Relaxed crystal structures

Pr2PdGa7 (P-4m2), relaxed in r2SCAN:
{"group": "P-4m2", "cell": {"a": 4.305, "c": 10.533}, "sites": [["Pr", "2g", 0, 0.5, 0.2483], ["Pd", "1a", 0, 0, 0], ["Ga", "1b", 0.5, 0.5, 0], ["Ga", "1c", 0.5, 0.5, 0.5], ["Ga", "1d", 0, 0, 0.5], ["Ga", "2g", 0, 0.5, 0.6369], ["Ga", "2g", 0, 0.5, 0.8719]]}

Cs2In7Sb (P-4m2), relaxed in r2SCAN:
{"group": "P-4m2", "cell": {"a": 5.204, "c": 12.268}, "sites": [["Cs", "2g", 0, 0.5, 0.2524], ["In", "1a", 0, 0, 0], ["In", "1b", 0.5, 0.5, 0], ["In", "1c", 0.5, 0.5, 0.5], ["In", "2g", 0, 0.5, 0.6314], ["In", "2g", 0, 0.5, 0.8731], ["Sb", "1d", 0, 0, 0.5]]}

PrZn2Ga2 (I4/mmm), relaxed in r2SCAN:
{"group": "I4/mmm", "cell": {"a": 4.23, "c": 10.605}, "sites": [["Pr", "2a", 0, 0, 0], ["Zn", "4d", 0, 0.5, 0.25], ["Ga", "4e", 0, 0, 0.3828]]}

Pr2PdGa7 (P-4m2), relaxed in PBEsol:
{"group": "P-4m2", "cell": {"a": 4.249, "c": 10.544}, "sites": [["Pr", "2g", 0, 0.5, 0.2493], ["Pd", "1a", 0, 0, 0], ["Ga", "1b", 0.5, 0.5, 0], ["Ga", "1c", 0.5, 0.5, 0.5], ["Ga", "1d", 0, 0, 0.5], ["Ga", "2g", 0, 0.5, 0.6389], ["Ga", "2g", 0, 0.5, 0.8711]]}
